Relaxed structures: amorphous Zr79La21 oxynitride with 11% N

A learned potential made each cell by melting and quenching, and DFT then relaxed it at 0 K.

A cell of the glass, with its volume free (La7N7O56Zr28), relaxed in r2SCAN+rVV10:
98
Lattice="10.9693 0 0 0 10.9693 0 0 0 10.9693" pbc="T T T"
Zr 4.08 2.083 0.014
O 2.798 0.494 0.147
O 9.704 3.789 0.247
N 5.03 6.791 0.164
Zr 0.953 3.404 0.288
O 7.738 8.232 0.262
O 1.166 5.543 0.373
O 9.566 10.538 0.436
O 10.415 7.756 0.461
O 0.142 1.584 0.812
O 2.727 3.211 1.116
O 6.823 10.101 1.352
O 5.015 1.125 1.544
O 6.405 4.522 1.488
Zr 6.002 7.893 1.587
O 8.216 2.035 1.697
La 3.348 5.618 1.659
Zr 8.314 4.175 1.858
Zr 8.956 9.133 1.89
Zr 10.907 6.341 2.041
Zr 3.452 10.732 2.013
O 4.47 9.09 2.077
O 1.461 10.01 2.185
O 8.95 5.961 2.499
Zr 6.884 0.744 2.622
O 1.73 7.026 2.648
O 0.486 4.348 2.682
O 5.219 6.677 2.995
O 8.831 10.778 3.049
O 7.508 8.169 3.092
La 10.665 1.176 3.274
N 10.302 8.116 3.322
O 3.291 4.467 3.73
O 1.863 1.85 3.788
O 8.213 3.591 3.752
Zr 1.311 8.688 3.784
O 5.922 2.2 3.878
O 3.611 10.74 3.956
La 5.602 4.589 4.087
Zr 1.552 3.802 4.435
O 6.651 10.762 4.43
Zr 8.719 7.222 4.532
La 5.206 8.888 4.587
O 3.093 8.105 4.695
O 0.896 10.43 4.981
O 10.55 2.719 5.094
O 10.032 5.606 5.064
O 7.433 5.653 5.163
Zr 2.542 0.696 5.437
Zr 6.157 1.364 5.648
Zr 8.817 3.917 5.648
O 7.11 8.168 5.816
O 1.749 5.267 6.018
O 4.819 5.996 5.982
O 1.112 7.819 6.112
O 4.428 0.345 6.205
O 2.238 2.591 6.248
Zr 3.052 6.947 6.375
O 9.573 7.856 6.434
O 7.873 2.213 6.481
O 5.431 2.946 6.844
Zr 10.912 6.161 6.788
O 9.818 10.69 6.923
Zr 6.613 6.417 7.014
Zr 0.485 9.544 7.034
Zr 8.079 9.536 7.17
O 10.277 4.126 7.28
La 0.123 1.955 7.409
O 4.22 8.437 7.387
O 7.902 4.916 7.477
N 2.03 10.84 7.525
N 6.572 10.866 7.734
La 3.505 3.855 7.968
Zr 4.214 10.693 8.134
N 2.582 6.381 8.446
O 7.35 7.828 8.361
Zr 6.632 1.963 8.467
O 5.377 5.911 8.605
N 10.352 6.142 8.87
O 0.249 8.678 8.908
N 4.625 1.552 9.026
O 9.501 2.229 9.078
Zr 9.116 4.384 9.085
O 8.722 9.62 9.129
O 1.501 3.077 9.377
Zr 4.168 7.594 9.393
O 7.223 3.478 9.691
Zr 9.059 7.608 9.705
Zr 1.147 6.891 9.775
O 5.012 9.515 9.761
Zr 6.969 9.971 10.133
O 8.081 5.833 10.248
O 7.269 0.948 10.27
O 4.404 4.012 10.295
Zr 6.096 5.131 10.399
O 2.504 8.262 10.498
La 0.901 10.142 10.769
Zr 9.163 1.546 10.945

A cell of the glass, with its volume free (La7N7O56Zr28), relaxed in r2SCAN+rVV10:
98
Lattice="11.0064 0 0 0 11.0064 0 0 0 11.0064" pbc="T T T"
O 8.827 7.414 0.201
O 0.845 7.656 0.389
O 3.327 9.012 0.623
La 2.097 3.078 0.753
La 5.813 1.509 0.877
Zr 8.802 5.265 0.948
La 6.145 7.872 0.881
Zr 2.68 6.923 1.044
O 5.153 3.982 1.361
Zr 10.221 8.529 1.368
O 5.962 10.128 1.489
O 3.553 1.099 1.663
O 7.886 3.569 1.723
O 10.565 4.16 1.66
Zr 2.38 10.423 1.749
La 9.658 1.905 1.885
O 7.722 0.906 2.083
O 1.641 5.803 2.498
O 7.251 6.013 2.5
O 9.808 6.621 2.467
O 4.01 7.009 2.628
O 0.807 9.359 2.608
O 1.349 1.31 2.936
O 8.84 9.007 2.903
Zr 6.325 4.23 2.966
O 3.072 3.538 3.065
Zr 7.217 10.238 3.088
O 5.476 2.117 3.417
Zr 10.876 5.087 3.463
O 3.305 9.834 3.534
N 6.363 8.313 3.636
Zr 3.461 1.709 3.708
Zr 8.196 7.29 3.882
Zr 2.998 5.403 4.008
O 9.875 0.514 4.077
O 10.022 3.224 4.054
Zr 4.447 8.213 4.233
O 5.074 5.286 4.363
Zr 1.443 9.172 4.604
Zr 0.296 1.745 4.686
O 7.229 3.524 4.7
N 2.408 7.334 4.765
O 1.303 4.553 4.868
N 9.499 5.724 5.02
O 6.926 10.754 5.02
O 4.295 0.682 5.376
Zr 6.254 1.692 5.369
O 2.233 2.132 5.422
O 10.772 8.473 5.375
O 0.953 10.961 5.71
O 8.254 8.212 5.839
Zr 8.834 3.79 5.903
La 9.4 10.366 6.08
O 8.248 1.678 6.175
O 2.981 9.327 6.247
O 5.126 3.214 6.34
O 4.867 7.369 6.326
O 3.244 5.248 6.489
Zr 5.476 5.215 6.472
Zr 9.843 7.053 6.516
O 10.882 2.974 6.588
O 7.463 5.464 6.738
Zr 2.733 0.377 6.777
Zr 1.806 3.743 6.786
Zr 2.717 7.257 6.83
O 0.766 6.5 7.168
O 5.995 1.068 7.372
La 5.949 9.452 7.351
O 2.949 2.225 7.787
N 8.54 3.459 8.026
O 7.943 10.329 8.11
Zr 7.845 1.423 8.227
Zr 4.892 2.587 8.399
O 10.323 9.23 8.416
O 1.597 10.678 8.407
O 9.89 1.125 8.46
O 9.083 6.854 8.463
O 4.198 10.533 8.513
N 5.506 4.634 8.562
O 1.115 4.15 8.692
O 2.539 7.825 8.846
Zr 7.795 5.178 8.867
Zr 10.415 3.132 9.026
O 6.637 8.446 9.45
La 0.449 6.336 9.495
Zr 8.651 8.737 9.503
Zr 2.866 9.619 9.617
O 6.57 1.983 9.708
Zr 10.938 10.905 9.672
N 9.604 4.734 10.106
O 4.015 2.896 10.262
Zr 4.857 4.868 10.553
O 0.013 1.976 10.656
O 6.939 5.431 10.766
O 4.451 6.788 10.923
O 1.595 10.761 10.931
O 2.545 5.199 10.955
N 9.638 9.969 10.999

A cell of the glass, with its volume free (La9N7O59Zr28), relaxed in r2SCAN+rVV10:
103
Lattice="11.2432 0 0 0 11.2432 0 0 0 11.2432" pbc="T T T"
O 9.544 5.076 0.301
O 2.123 10.991 0.271
La 2.25 8.716 0.447
O 4.587 9.46 0.445
Zr 0.527 0.961 0.575
O 7.397 3.604 0.583
O 8.885 7.504 0.578
O 4.477 3.095 0.886
O 9.896 1.569 1.218
O 7.162 9.443 1.308
Zr 9.254 3.442 1.386
Zr 5.617 7.981 1.363
O 2.013 4.896 1.585
Zr 4.362 5.049 1.589
N 1.896 2.146 1.703
La 3.864 0.661 1.8
O 6.274 5.933 1.772
La 11.175 6.238 1.816
O 3.747 7.126 1.846
O 10.312 9.387 2.315
La 8.258 0.224 2.357
O 6.107 1.058 2.445
Zr 8.666 8.322 2.501
O 10.918 4.049 2.598
O 1.299 7.906 3.006
Zr 1.758 3.502 3.188
O 8.454 3.555 3.234
O 8.924 6.467 3.172
O 5.162 8.74 3.216
O 3.686 4.296 3.32
O 2.596 10.044 3.509
Zr 3.252 7.982 3.728
Zr 7.324 5.274 3.923
N 7.818 9.363 4.041
Zr 0.339 9.68 4.026
O 3.956 1.284 4.195
O 5.966 3.757 4.307
O 10.364 0.056 4.385
Zr 6.062 1.652 4.402
O 0.521 2.549 4.527
O 7.895 0.843 4.556
Zr 9.991 3.858 4.661
O 5.839 6.494 4.714
O 11.231 5.479 4.9
O 3.07 6.478 5.053
Zr 6.189 8.651 5.091
Zr 4.409 4.826 5.255
Zr 3.494 10.904 5.267
O 5.674 10.822 5.43
O 3.993 8.883 5.549
N 10.521 8.853 5.51
O 2.564 4.027 5.615
N 8.416 4.97 5.595
Zr 8.795 10.377 5.638
O 1.408 10.746 5.781
Zr 0.066 1.304 6.026
O 9.743 2.56 6.241
Zr 1.52 5.619 6.259
O 6.06 2.074 6.412
La 9.545 6.819 6.56
N 7.532 8.454 6.689
O 5.181 4.526 7.092
O 1.428 7.667 7.101
O 3.85 0.077 7.255
Zr 0.385 9.474 7.333
O 10.362 11.089 7.275
O 7.861 11.17 7.294
Zr 5.94 0.377 7.442
La 7.456 3.641 7.48
O 1.003 2.128 7.616
N 11.195 5.317 7.73
La 3.591 8.554 7.944
O 2.652 5.612 8.068
O 5.244 6.979 8.355
Zr 6.95 8.023 8.631
O 1.788 10.043 8.626
O 10.575 8.195 8.65
Zr 11.231 3.517 8.776
O 6.633 1.684 8.921
Zr 4.396 5.086 8.926
O 5.64 9.845 8.856
O 8.213 6.418 9.026
La 2.678 0.909 9.126
O 9.352 2.974 9.086
Zr 0.955 6.611 9.162
La 9.006 0.657 9.26
O 3.679 3.107 9.555
O 6.326 4.401 9.701
O 2.611 7.633 9.794
O 8.065 9.515 9.791
O 0.952 4.826 10.196
N 0.899 2.182 10.332
Zr 9.859 8.724 10.515
O 4.826 0.71 10.749
Zr 6.002 2.483 10.757
O 6.392 7.377 10.771
Zr 6.235 10.4 10.777
O 10.518 10.576 10.789
O 3.781 5.319 10.919
Zr 7.647 5.702 10.885
O 0.278 7.518 11.042
O 7.419 0.76 11.206
Zr 2.332 3.608 11.168

A cell of the glass, with its volume free (La7N7O56Zr28), relaxed in r2SCAN+rVV10:
98
Lattice="10.9486 0 0 0 10.9486 0 0 0 10.9486" pbc="T T T"
O 3.931 8.441 0.027
O 5.28 6.011 0.128
O 7.849 5.391 0.165
Zr 0.115 7.133 0.234
O 4.091 0.66 0.323
O 1.037 9.104 0.366
Zr 6.229 4.225 0.639
Zr 5.859 8.158 0.638
Zr 3.316 6.346 0.908
O 8.139 3.074 1.149
N 10.388 5.386 1.123
O 6.253 10.127 1.078
O 9.944 0.453 1.208
O 0.332 2.94 1.268
N 2.937 4.416 1.558
O 5.59 2.352 1.854
O 10.027 8.17 1.882
O 1.528 6.835 2.037
Zr 5.061 0.365 2.245
O 4.418 7.373 2.315
O 6.995 7.926 2.322
Zr 0.961 4.65 2.353
La 8.435 9.984 2.441
O 2.725 10.132 2.397
La 8.571 6.176 2.522
Zr 1 8.933 2.538
O 6.343 4.66 2.633
Zr 0.119 1.472 2.69
Zr 7.545 2.682 3.057
O 6.935 0.723 3.305
O 10.928 10.459 3.429
La 4.143 3.417 3.538
O 1.72 2.608 3.639
O 9.426 1.8 3.676
O 4.118 0.999 3.942
Zr 5.45 7.682 3.927
O 5.227 9.709 3.872
O 8.353 4.335 4.124
O 0.079 4.315 4.175
O 1.811 8.405 4.322
O 7.196 6.894 4.628
Zr 3.187 10.036 4.59
O 9.951 6.67 4.665
O 6.271 2.915 4.806
O 4.897 5.75 4.765
O 8.335 9.627 4.83
O 2.416 5.572 5.118
Zr 6.671 4.933 5.263
Zr 0.837 6.987 5.543
La 6.201 0.544 5.612
Zr 1.627 3.641 5.58
O 1.649 10.853 5.593
O 4.184 8.156 5.698
La 10.14 0.217 5.833
Zr 9.645 4.432 5.771
Zr 8.681 7.916 5.812
O 3.619 3.074 5.978
O 9.061 2.616 6.489
N 10.571 8.585 6.453
O 4.042 10.702 6.463
O 8.191 5.607 6.583
Zr 3.871 6.184 6.59
N 0.366 5.091 6.689
O 0.999 2.196 6.761
O 5.628 4.884 7.093
O 8.16 0.149 7.277
O 1.987 7.277 7.321
Zr 2.147 0.618 7.423
O 7.588 8.226 7.482
O 6.138 2.002 7.784
Zr 4.502 3.304 7.794
Zr 4.182 9.042 7.805
O 3.046 4.759 8.065
O 4.827 7.163 8.113
O 0.246 10.943 8.067
Zr 8.217 2.138 8.267
Zr 0.404 8.78 8.284
O 3.476 1.703 8.646
Zr 1.086 5.582 8.583
N 2.447 9.73 8.698
La 7.113 6.186 8.781
N 5.534 10.149 8.827
Zr 7.641 9.74 8.854
O 8.21 3.994 9.049
N 10.615 7.008 9.191
O 9.624 9.609 9.56
Zr 5.486 1.007 9.734
O 9.75 2.054 9.655
O 0.515 4.046 9.721
O 7.469 0.773 9.827
O 5.154 3.259 10.002
O 7.231 8.133 10.163
Zr 10.492 0.347 10.252
O 1.972 6.395 10.372
O 1.461 0.793 10.633
La 2.397 2.908 10.633
Zr 9.537 3.943 10.753
Zr 2.751 10.05 10.751

A cell of the glass, with its volume free (La7N7O56Zr28), relaxed in r2SCAN+rVV10:
98
Lattice="11.0563 0 0 0 11.0563 0 0 0 11.0563" pbc="T T T"
Zr 6.599 4.777 0.014
O 3.369 9.527 0.354
O 9.222 9.438 0.466
Zr 7.438 10.689 0.477
O 5.609 0.606 0.675
O 0.165 0.836 0.755
N 8.515 3.934 0.791
O 2.969 1.753 1.01
Zr 9.549 2.126 0.977
O 0.6 3.561 1.029
La 3.243 4.71 1.051
Zr 0.038 9.903 1.103
N 0.88 7.967 1.199
O 5.429 3.817 1.341
N 7.202 6.439 1.268
O 6.732 8.984 1.438
O 4.307 7.034 1.553
Zr 3.791 0.077 1.664
O 8.203 0.84 1.907
Zr 2.719 8.228 2.115
O 1.879 10.46 2.346
O 10.518 5.405 2.549
Zr 8.454 5.433 2.601
La 6.439 2.143 2.737
Zr 5.908 7.66 2.747
O 2.092 6.137 2.835
O 4.35 9.321 2.856
O 10.532 9.591 3.033
O 10.161 2.297 3.063
Zr 0.398 3.77 3.129
O 9.197 7.347 3.25
Zr 0.136 7.282 3.258
O 4.591 0.813 3.461
O 2.36 3.538 3.684
O 7.814 3.868 3.812
O 7.039 6.289 3.923
O 1.813 8.521 4.059
Zr 0.839 10.469 4.242
O 4.56 5.979 4.454
N 5.974 8.548 4.747
O 5.208 3.084 4.757
Zr 2.581 5.463 4.79
Zr 4.533 10.165 4.768
O 7.569 1.354 4.85
O 2.551 0.451 5.041
Zr 6.334 4.76 5.046
Zr 9.353 2.227 5.166
O 10.529 3.915 5.177
N 0.661 6.379 5.191
O 10.718 0.741 5.265
Zr 3.314 2.327 5.279
La 8.447 8.304 5.296
O 10.906 9.186 5.679
O 3.516 8.961 6.012
O 2.537 3.946 6.202
Zr 4.899 7.443 6.157
O 5.743 10.849 6.215
Zr 6.297 1.777 6.438
Zr 1.531 8.108 6.382
O 2.997 6.566 6.541
O 7.37 3.603 6.576
N 8.711 6.294 6.578
Zr 10.594 5.435 6.714
O 5.699 5.581 6.847
O 4.336 2.078 7.055
O 9.395 1.833 7.246
O 8.408 9.723 7.23
O 1.584 9.854 7.517
La 10.466 10.745 7.508
O 5.738 8.137 7.825
Zr 7.47 5.441 7.923
O 0.451 7.173 7.898
Zr 6.568 10.056 8.029
N 6.791 1.105 8.31
O 0.522 4.528 8.323
La 2.824 5.099 8.469
O 9.084 4.45 8.726
Zr 8.389 2.428 8.913
O 4.621 10.365 9.047
Zr 2.637 9.968 9.207
O 2.753 7.827 9.304
O 2.272 0.871 9.357
O 6.656 3.614 9.367
La 4.712 1.749 9.517
O 7.181 6.472 9.678
O 7.133 9.268 9.928
O 10.486 2.596 10.011
O 2.883 3.376 10.017
Zr 0.78 7.548 10.07
O 0.658 9.607 10.056
Zr 10.629 4.653 10.166
O 4.634 5.548 10.316
La 4.969 7.875 10.263
O 8.517 1.067 10.441
O 9.921 6.688 10.422
O 1.413 5.652 10.493
Zr 1.45 2.039 10.736
Zr 8.206 7.706 11.014

A cell of the glass, with its volume free (La7N7O56Zr28), relaxed in r2SCAN+rVV10:
98
Lattice="10.9124 0 0 0 10.9124 0 0 0 10.9124" pbc="T T T"
O 0.169 0.63 0.162
N 3.955 6.345 0.175
O 7.07 7.56 0.151
O 10.435 3.115 0.301
O 4.967 9.117 0.517
N 1.784 9.059 0.651
O 1.166 6.405 0.843
La 8.093 3.609 0.915
O 8.025 10.691 0.935
O 5.24 0.681 1.03
Zr 3.376 10.255 1.212
O 9.604 5.25 1.318
Zr 5.438 7.232 1.327
O 4.125 3.309 1.468
Zr 2.874 5.028 1.561
O 10.169 9.153 1.598
O 6.853 5.685 1.885
La 8.763 7.216 1.912
La 0.854 1.998 2.104
Zr 1.054 8.265 2.469
O 2.783 0.655 2.627
Zr 8.993 10.638 2.698
O 4.456 5.872 2.769
O 7.009 3.08 2.934
O 1.487 4.131 2.945
O 9.597 1.616 2.965
O 2.18 6.628 3.123
La 5.088 1.573 3.185
O 2.93 9.022 3.162
O 5.557 8.256 3.305
Zr 6.091 4.785 3.572
O 7.202 0.305 3.719
O 10.598 6.879 3.663
O 8.385 8.853 3.691
O 0.345 9.787 3.727
Zr 3.837 7.357 4.215
Zr 0.863 5.397 4.442
O 1.038 1.301 4.527
Zr 2.209 10.507 4.62
O 7.746 5.11 4.678
Zr 6.675 9.5 4.698
O 4.969 3.291 4.77
O 4.31 10.904 4.78
La 8.541 2.754 5.042
O 5.281 5.929 5.181
O 2.655 5.96 5.395
O 10.615 3.938 5.535
La 10.122 8.411 5.522
O 1.602 8.687 5.717
O 6.747 7.936 6.001
O 8.695 10.16 5.965
Zr 3.922 4.514 6.148
O 4.019 8.074 6.176
Zr 0.798 1.969 6.369
O 0.401 6.39 6.389
N 2.382 3.234 6.525
Zr 6.983 5.95 6.479
O 2.211 0.318 6.62
O 6.206 10.327 6.593
La 4.663 1.179 6.793
O 7.069 1.856 6.814
O 9.744 1.601 7.085
O 8.269 4.303 7.153
Zr 2.219 7.33 7.155
O 8.838 6.946 7.272
O 5.676 4.384 7.362
Zr 10.037 5.231 7.539
Zr 8.091 0.143 7.563
Zr 5.389 8.64 7.624
N 3.254 5.337 7.972
O 4.236 10.27 8.29
N 6.266 6.799 8.353
O 1.204 1.608 8.548
Zr 6.951 3.104 8.48
Zr 2.179 3.715 8.627
O 0.07 3.81 8.683
O 3.702 7.691 8.744
Zr 2.349 10.768 8.714
O 3.793 2.494 8.807
N 1.278 9.054 8.886
O 7.185 9.378 8.865
O 0.971 6.268 9.051
O 9.495 10.798 9.135
Zr 4.822 5.687 9.21
Zr 8.107 7.375 9.275
N 6.227 1.239 9.466
Zr 10.318 1.822 9.547
O 9.126 5.516 9.494
O 8.498 2.695 9.61
O 5.878 3.973 10.097
Zr 2.203 7.486 10.229
O 9.672 7.928 10.368
Zr 10.708 9.629 10.475
O 3.045 0.625 10.57
Zr 4.626 2.179 10.608
Zr 10.898 5.085 10.649
Zr 6.5 10.449 10.622
O 2.01 4.084 10.752
